Relaxed structures from a DFT study of CF2 adsorbed on fluorinated monoclinic ZrO2(-111), with 18.0 F per nm²

They can include metastable forms and reference structures, such as a clean host or a free molecule. Learned potentials proposed many of the starting structures, and made any amorphous part.

A slab (CF50O48Zr36), relaxed in r2SCAN+rVV10 with the first 48 atoms held:
135
Lattice="11.9703 0 0 -4.9808 11.1149 0 0 0 28" pbc="T T F"
F 9.416 1.998 5.005
F 3.769 5.708 5.004
F -1.879 9.416 5
F 6.556 1.361 5.582
F 0.907 5.067 5.582
F 7.224 8.771 5.582
F 2.499 2.95 5.812
F 8.819 6.657 5.812
F 3.168 10.36 5.813
F -0.054 2.424 5.918
F 6.268 6.127 5.92
F 0.618 9.832 5.919
F 1.662 0.015 6.116
F 7.983 3.722 6.116
F 2.332 7.427 6.116
F 10.669 0.321 6.457
F 5.018 4.027 6.457
F -0.633 7.733 6.457
Zr 9.733 2.516 6.792
Zr 4.082 6.221 6.792
Zr -1.568 9.925 6.79
O 4.276 0.652 6.855
O -1.375 4.358 6.854
O 4.945 8.062 6.856
Zr 6.382 0.217 7.083
Zr 0.731 3.923 7.081
Zr 7.05 7.628 7.082
Zr 3.832 2.529 7.253
Zr -1.818 6.235 7.253
Zr 4.502 9.94 7.253
F 8.421 0.907 7.529
F 2.77 4.612 7.528
F -2.88 8.319 7.529
Zr 0.495 0.382 7.725
Zr 6.815 4.087 7.724
Zr 1.165 7.793 7.724
F 1.828 2.098 7.913
F 8.149 5.802 7.914
F 2.499 9.507 7.915
O 5.924 2.207 7.965
O 0.273 5.912 7.965
O 6.593 9.617 7.966
O -0.662 2.122 8.224
O 5.658 5.827 8.225
O 0.008 9.533 8.225
O 8.57 3.279 8.473
O 2.92 6.984 8.473
O -2.73 10.69 8.473
O 3.856 2.96 9.197
O -1.8 6.676 9.194
O 4.521 10.38 9.21
O 6.668 0.245 9.534
O 1.004 3.942 9.504
O 7.32 7.66 9.521
O 0.222 0.291 9.844
O 6.547 3.99 9.841
O 0.894 7.701 9.838
Zr 5.562 2.017 10.128
Zr -0.094 5.725 10.121
Zr 6.211 9.442 10.158
O 4.253 0.463 10.307
Zr -0.28 2.364 10.333
O -1.402 4.169 10.298
Zr 6.037 6.072 10.331
O 4.916 7.868 10.317
Zr 0.391 9.778 10.336
Zr 8.612 3.546 10.535
Zr 2.954 7.234 10.54
Zr -2.693 10.95 10.543
O 9.726 1.741 10.569
O 4.073 5.434 10.558
O -1.575 9.15 10.564
Zr 2.772 3.879 10.742
Zr -2.879 7.596 10.743
Zr 8.448 0.169 10.788
O 1.786 1.906 11.03
O 8.097 5.62 11.026
O 2.458 9.308 11.038
O 7.333 1.958 11.395
O 1.661 5.653 11.354
O -3.974 9.378 11.374
O 4.481 2.928 11.679
O -1.176 6.634 11.675
O 5.126 10.323 11.732
O -0.227 2.666 12.392
O 6.066 6.338 12.402
O 0.425 10.046 12.398
O 8.973 3.804 12.649
O 2.657 0.086 12.668
O 3.297 7.417 12.652
O 2.412 3.703 12.895
O -3.239 7.404 12.895
F 0.169 0.123 12.986
F 6.498 3.824 12.953
F 0.837 7.516 12.961
O 3.06 11.097 12.957
Zr 1.515 1.833 13.137
Zr 7.833 5.544 13.137
Zr 2.183 9.216 13.123
F 5.568 1.294 13.368
F -0.089 5.003 13.353
F 6.274 8.685 13.388
Zr 4.497 3.369 13.627
Zr -1.154 7.073 13.621
Zr 7.623 2.013 13.717
Zr 5.188 10.787 13.746
Zr 1.964 5.696 13.775
Zr -3.668 9.396 13.797
O 9.718 1.588 13.885
O 4.064 5.245 14.031
O -1.556 8.96 13.982
Zr -1.401 3.417 14.083
Zr 4.917 7.086 14.089
Zr -0.723 10.809 14.105
F 4.004 9.159 14.308
F 3.299 1.881 14.429
F -2.342 5.573 14.425
F 0.328 2.162 14.749
F 6.677 5.9 14.757
F 1.056 9.62 14.756
F 8.415 3.454 14.959
F 2.743 7.154 14.988
F -2.821 10.845 15.004
F 5.834 2.986 15.062
F 0.179 6.662 15.067
F 6.663 10.321 15.086
F 7.447 0.933 15.32
F 1.774 4.531 15.269
F 8.205 8.21 15.286
F 4.62 0.226 15.883
F -1.101 3.856 15.896
F 5.253 7.634 15.876
C 4.351 11.073 16.102
F 9.678 0.957 16.831
F 3.726 10.232 16.832

A slab (CF50O48Zr36), relaxed in r2SCAN+rVV10 with the first 48 atoms held:
135
Lattice="11.9703 0 0 -4.9808 11.1149 0 0 0 28" pbc="T T F"
F 9.416 1.998 5.005
F 3.769 5.708 5.004
F -1.879 9.416 5
F 6.556 1.361 5.582
F 0.907 5.067 5.582
F 7.224 8.771 5.582
F 2.499 2.95 5.812
F 8.819 6.657 5.812
F 3.168 10.36 5.813
F -0.054 2.424 5.918
F 6.268 6.127 5.92
F 0.618 9.832 5.919
F 1.662 0.015 6.116
F 7.983 3.722 6.116
F 2.332 7.427 6.116
F 10.669 0.321 6.457
F 5.018 4.027 6.457
F -0.633 7.733 6.457
Zr 9.733 2.516 6.792
Zr 4.082 6.221 6.792
Zr -1.568 9.925 6.79
O 4.276 0.652 6.855
O -1.375 4.358 6.854
O 4.945 8.062 6.856
Zr 6.382 0.217 7.083
Zr 0.731 3.923 7.081
Zr 7.05 7.628 7.082
Zr 3.832 2.529 7.253
Zr -1.818 6.235 7.253
Zr 4.502 9.94 7.253
F 8.421 0.907 7.529
F 2.77 4.612 7.528
F -2.88 8.319 7.529
Zr 0.495 0.382 7.725
Zr 6.815 4.087 7.724
Zr 1.165 7.793 7.724
F 1.828 2.098 7.913
F 8.149 5.802 7.914
F 2.499 9.507 7.915
O 5.924 2.207 7.965
O 0.273 5.912 7.965
O 6.593 9.617 7.966
O -0.662 2.122 8.224
O 5.658 5.827 8.225
O 0.008 9.533 8.225
O 8.57 3.279 8.473
O 2.92 6.984 8.473
O -2.73 10.69 8.473
O 3.85 2.97 9.194
O -1.799 6.675 9.21
O 4.526 10.371 9.197
O 6.655 0.237 9.503
O 1 3.956 9.521
O 7.338 7.655 9.535
O 0.227 0.285 9.841
O 6.544 3.996 9.839
O 0.892 7.701 9.843
Zr 5.556 2.02 10.121
Zr 6.231 9.426 10.128
Zr -0.109 5.737 10.158
O 4.249 0.464 10.299
Zr -0.282 2.368 10.331
O -1.404 4.163 10.316
Zr 6.042 6.073 10.335
O 4.922 7.873 10.307
Zr 0.389 9.774 10.333
Zr 8.604 3.529 10.539
Zr 2.957 7.245 10.543
Zr -2.689 10.956 10.535
O 9.724 1.729 10.559
O 4.075 5.445 10.564
O -1.574 9.151 10.569
Zr 8.422 0.174 10.742
Zr 2.771 3.89 10.743
Zr -2.853 7.58 10.788
O 1.777 1.915 11.026
O 8.109 5.603 11.037
O 2.455 9.317 11.029
O 7.312 1.948 11.353
O 1.676 5.674 11.374
O -3.967 9.368 11.395
O 4.474 2.929 11.675
O -1.193 6.619 11.732
O 5.15 10.337 11.679
O -0.253 2.635 12.402
O 6.074 6.341 12.398
O 0.442 10.075 12.392
O 2.653 0.099 12.649
O 8.947 3.712 12.652
O 3.326 7.495 12.668
O 2.411 3.7 12.896
O 3.082 11.113 12.894
F 0.177 0.121 12.95
F 6.489 3.811 12.961
O -3.26 7.392 12.957
F 0.839 7.534 12.986
Zr 1.513 1.839 13.137
Zr 7.833 5.512 13.122
Zr 2.184 9.244 13.136
F 5.562 1.298 13.354
F -0.046 4.982 13.39
F 6.238 8.703 13.366
Zr 4.497 3.368 13.621
Zr 5.167 10.779 13.626
Zr -1.132 7.083 13.746
Zr -3.679 9.424 13.719
Zr 7.615 1.991 13.775
Zr 1.983 5.692 13.797
O -1.584 8.999 13.888
O 9.716 1.54 14.029
O 4.095 5.255 13.981
Zr -1.403 3.382 14.09
Zr 4.928 7.104 14.105
Zr -0.732 10.828 14.082
F -2.316 5.454 14.308
F 3.309 1.868 14.425
F 3.969 9.291 14.428
F 0.999 9.573 14.748
F 0.357 2.195 14.757
F 6.707 5.914 14.756
F 8.396 3.448 14.989
F 2.833 7.138 15.006
F -2.888 10.867 14.958
F 5.831 2.958 15.067
F 0.346 6.619 15.087
F 6.508 10.394 15.058
F 7.427 0.827 15.27
F 1.885 4.505 15.286
F 8.118 8.344 15.321
F 4.548 0.15 15.897
F -1.067 3.929 15.876
F 5.293 7.639 15.881
C -1.964 7.372 16.101
F -2.583 6.533 16.838
F -1.61 8.372 16.824

A slab (CF50O48Zr36), relaxed in r2SCAN+rVV10 with the first 48 atoms held:
135
Lattice="11.9703 0 0 -4.9808 11.1149 0 0 0 28" pbc="T T F"
F 9.416 1.998 5.005
F 3.769 5.708 5.004
F -1.879 9.416 5
F 6.556 1.361 5.582
F 0.907 5.067 5.582
F 7.224 8.771 5.582
F 2.499 2.95 5.812
F 8.819 6.657 5.812
F 3.168 10.36 5.813
F -0.054 2.424 5.918
F 6.268 6.127 5.92
F 0.618 9.832 5.919
F 1.662 0.015 6.116
F 7.983 3.722 6.116
F 2.332 7.427 6.116
F 10.669 0.321 6.457
F 5.018 4.027 6.457
F -0.633 7.733 6.457
Zr 9.733 2.516 6.792
Zr 4.082 6.221 6.792
Zr -1.568 9.925 6.79
O 4.276 0.652 6.855
O -1.375 4.358 6.854
O 4.945 8.062 6.856
Zr 6.382 0.217 7.083
Zr 0.731 3.923 7.081
Zr 7.05 7.628 7.082
Zr 3.832 2.529 7.253
Zr -1.818 6.235 7.253
Zr 4.502 9.94 7.253
F 8.421 0.907 7.529
F 2.77 4.612 7.528
F -2.88 8.319 7.529
Zr 0.495 0.382 7.725
Zr 6.815 4.087 7.724
Zr 1.165 7.793 7.724
F 1.828 2.098 7.913
F 8.149 5.802 7.914
F 2.499 9.507 7.915
O 5.924 2.207 7.965
O 0.273 5.912 7.965
O 6.593 9.617 7.966
O -0.662 2.122 8.224
O 5.658 5.827 8.225
O 0.008 9.533 8.225
O 8.57 3.279 8.473
O 2.92 6.984 8.473
O -2.73 10.69 8.473
O 3.85 2.961 9.2
O -1.799 6.669 9.198
O 4.519 10.377 9.2
O 6.658 0.243 9.517
O 1.006 3.946 9.516
O 7.326 7.651 9.513
O 0.222 0.289 9.838
O 6.544 3.993 9.842
O 0.894 7.697 9.841
Zr 5.559 2.019 10.127
Zr -0.093 5.724 10.125
Zr 6.225 9.431 10.125
O 4.254 0.461 10.313
Zr -0.287 2.36 10.337
O -1.401 4.166 10.309
Zr 6.029 6.069 10.341
O 4.922 7.87 10.296
Zr 0.389 9.771 10.343
Zr 8.606 3.539 10.545
Zr 2.959 7.249 10.545
Zr -2.692 10.953 10.539
O 9.717 1.735 10.565
O 4.069 5.439 10.56
O -1.578 9.146 10.567
Zr -2.881 7.589 10.743
Zr 8.418 0.172 10.758
Zr 2.769 3.878 10.75
O 1.776 1.903 11.033
O 8.09 5.616 11.039
O 2.449 9.318 11.036
O 7.319 1.957 11.381
O 1.672 5.662 11.375
O -3.981 9.372 11.366
O 4.476 2.933 11.683
O -1.178 6.634 11.677
O 5.149 10.341 11.685
O -0.263 2.608 12.405
O 6.055 6.337 12.42
O 0.428 10.035 12.409
O 3.372 7.511 12.637
O 2.66 0.073 12.654
O 8.984 3.795 12.655
O 2.381 3.677 12.898
O -3.248 7.404 12.894
F 0.846 7.511 12.945
O 3.073 11.092 12.919
F 0.173 0.096 12.977
F 6.493 3.821 12.983
Zr 1.504 1.812 13.148
Zr 7.827 5.534 13.14
Zr 2.188 9.212 13.16
F -0.103 4.978 13.346
F 5.554 1.285 13.36
F 6.239 8.691 13.38
Zr 4.481 3.37 13.625
Zr -1.16 7.075 13.618
Zr 5.163 10.777 13.632
Zr 7.592 1.979 13.799
Zr 1.938 5.681 13.766
Zr -3.688 9.398 13.766
O 4.021 5.254 13.933
O 9.693 1.546 14.019
O -1.586 8.96 13.991
Zr -1.419 3.388 14.098
Zr 4.904 7.082 14.134
Zr -0.736 10.8 14.099
F 3.298 1.87 14.424
F -2.356 5.587 14.424
F 3.993 9.268 14.437
F 0.342 2.192 14.76
F 6.695 5.993 14.774
F 1.014 9.596 14.763
F 2.686 7.248 14.897
F 8.377 3.476 14.965
F -2.913 10.882 14.96
F 5.816 2.96 15.07
F 0.177 6.649 15.052
F 6.482 10.368 15.089
F 7.415 0.835 15.299
F 1.787 4.552 15.281
F 8.158 8.267 15.283
F 4.554 0.189 15.89
F -1.101 3.905 15.884
F 4.635 6.361 16.264
C 5.316 7.732 16.296
F 4.462 8.502 16.959
F 6.366 7.549 17.06

A slab (CF50O48Zr36), relaxed in r2SCAN+rVV10 with the first 48 atoms held:
135
Lattice="11.9703 0 0 -4.9808 11.1149 0 0 0 28" pbc="T T F"
F 9.416 1.998 5.005
F 3.769 5.708 5.004
F -1.879 9.416 5
F 6.556 1.361 5.582
F 0.907 5.067 5.582
F 7.224 8.771 5.582
F 2.499 2.95 5.812
F 8.819 6.657 5.812
F 3.168 10.36 5.813
F -0.054 2.424 5.918
F 6.268 6.127 5.92
F 0.618 9.832 5.919
F 1.662 0.015 6.116
F 7.983 3.722 6.116
F 2.332 7.427 6.116
F 10.669 0.321 6.457
F 5.018 4.027 6.457
F -0.633 7.733 6.457
Zr 9.733 2.516 6.792
Zr 4.082 6.221 6.792
Zr -1.568 9.925 6.79
O 4.276 0.652 6.855
O -1.375 4.358 6.854
O 4.945 8.062 6.856
Zr 6.382 0.217 7.083
Zr 0.731 3.923 7.081
Zr 7.05 7.628 7.082
Zr 3.832 2.529 7.253
Zr -1.818 6.235 7.253
Zr 4.502 9.94 7.253
F 8.421 0.907 7.529
F 2.77 4.612 7.528
F -2.88 8.319 7.529
Zr 0.495 0.382 7.725
Zr 6.815 4.087 7.724
Zr 1.165 7.793 7.724
F 1.828 2.098 7.913
F 8.149 5.802 7.914
F 2.499 9.507 7.915
O 5.924 2.207 7.965
O 0.273 5.912 7.965
O 6.593 9.617 7.966
O -0.662 2.122 8.224
O 5.658 5.827 8.225
O 0.008 9.533 8.225
O 8.57 3.279 8.473
O 2.92 6.984 8.473
O -2.73 10.69 8.473
O 3.849 2.966 9.2
O -1.8 6.667 9.2
O 4.521 10.373 9.198
O 6.657 0.241 9.513
O 1.008 3.947 9.518
O 7.325 7.651 9.517
O 0.224 0.287 9.841
O 6.542 3.993 9.838
O 0.894 7.697 9.842
Zr 5.556 2.021 10.125
Zr -0.092 5.724 10.127
Zr 6.227 9.429 10.126
O 4.253 0.46 10.297
Zr -0.281 2.361 10.343
O -1.397 4.166 10.312
Zr 6.033 6.065 10.338
O 4.92 7.87 10.31
Zr 0.379 9.774 10.341
Zr 8.608 3.542 10.54
Zr 2.956 7.243 10.546
Zr -2.691 10.954 10.545
O 9.723 1.735 10.567
O 4.066 5.439 10.566
O -1.581 9.144 10.56
Zr 8.42 0.179 10.744
Zr 2.767 3.877 10.759
Zr -2.881 7.583 10.751
O 1.779 1.908 11.037
O 8.096 5.608 11.034
O 2.44 9.32 11.039
O 7.32 1.962 11.366
O 1.668 5.662 11.381
O -3.979 9.367 11.376
O 4.479 2.931 11.685
O -1.175 6.637 11.684
O 5.142 10.338 11.678
O -0.241 2.625 12.409
O 6.057 6.313 12.406
O 0.405 10.041 12.42
O 2.701 0.099 12.637
O 8.98 3.779 12.654
O 3.333 7.498 12.656
F 0.176 0.101 12.947
O 2.403 3.682 12.92
O -3.27 7.382 12.898
O 3.071 11.108 12.895
F 6.494 3.8 12.977
F 0.843 7.525 12.986
Zr 7.824 5.516 13.15
Zr 2.177 9.239 13.141
Zr 1.518 1.801 13.161
F 6.217 8.684 13.347
F 5.57 1.28 13.38
F -0.096 4.99 13.363
Zr 4.493 3.367 13.631
Zr -1.17 7.075 13.626
Zr 5.159 10.779 13.62
Zr 7.612 1.988 13.767
Zr 1.942 5.683 13.8
Zr -3.712 9.387 13.765
O -1.629 8.958 13.935
O 9.714 1.549 13.991
O 4.043 5.25 14.021
Zr -1.405 3.389 14.1
Zr 4.901 7.092 14.098
Zr -0.746 10.787 14.134
F 3.324 1.858 14.436
F -2.353 5.575 14.425
F 3.963 9.292 14.425
F 0.345 2.186 14.764
F 6.661 5.895 14.761
F 1.045 9.697 14.774
F -2.965 10.954 14.898
F 8.387 3.472 14.961
F 2.727 7.18 14.967
F 5.812 2.957 15.088
F 0.164 6.666 15.072
F 6.495 10.355 15.053
F 7.489 0.856 15.283
F 1.763 4.541 15.301
F 8.106 8.258 15.281
F -1.098 3.892 15.892
F 5.22 7.611 15.884
C 4.649 0.322 16.296
F -1.015 10.065 16.262
F 3.796 1.092 16.961
F 5.698 0.135 17.059
